Tetragonal Rb5Ca2As3 from first principles

The formula and the starting structure were drawn at random, so another structure may well be more stable.

The DFT code relaxed the cell in PBE, with the DFT code's soft PAW datasets, plane waves to 420 eV, Gaussian smearing of 0.02 eV. That geometry also served for the hybrid PBEsol0. A copy was also relaxed with the machine-learned potential PET-MAD-S 1.6+D3(BJ) and r2SCAN.

Computing times, on virtual CPUs of a shared Intel Xeon (Granite Rapids) server
Method | k-points | One run
PBE | 5×5×5 | 42 s on 1 CPU
r2SCAN | 5×5×5 | 43 s on 1 CPU
PBEsol0 | 3×3×3 | 4.5 min on 2 CPUs
PET-MAD-S 1.6+D3(BJ) | n/a | under 1 s on 1 CPU
One run is the wall time to compute the 10-atom cell from scratch, at fixed geometry with those k-points, plus any analysis of its bands, orbitals and charges, which differs between methods.

The crystal is tetragonal (I4/mmm). Its primitive cell in fractional coordinates:
a, b, c = 5.411, 5.411, 13.34 Å; α, β, γ = 101.7°, 78.3°, 90°
Ca 0.25 0.25 0.5
Ca 0.75 0.75 0.5
As 0 0 0
As 0.3051 0.6949 0.3897
As 0.6949 0.3051 0.6103
Rb 0.5 0.5 0
Rb 0.3995 0.1005 0.201
Rb 0.8995 0.6005 0.201
Rb 0.1005 0.3995 0.799
Rb 0.6005 0.8995 0.799

At 0 K, PBE finds no imaginary vibration at the zone centre.

Band gap (eV): PBE gives 0.00, PBEsol0 gives 1.02, r2SCAN gives 0.46
Formation energy (eV/atom): PBE gives −0.547, PET-MAD-S 1.6+D3(BJ) gives −0.750, r2SCAN gives −0.728
Volume per atom (Å³): PBE gives 37.41, PET-MAD-S 1.6+D3(BJ) gives 35.28, r2SCAN gives 36.19
Bulk modulus (GPa): PBE gives 18, PET-MAD-S 1.6+D3(BJ) gives 22, r2SCAN gives 21
Harmonic-mean electron mass (m_e): r2SCAN gives 0.195
Harmonic-mean hole mass (m_e): r2SCAN gives 0.64
Shear modulus (GPa): PET-MAD-S 1.6+D3(BJ) gives 14, r2SCAN gives 13

It has no band gap in PBE.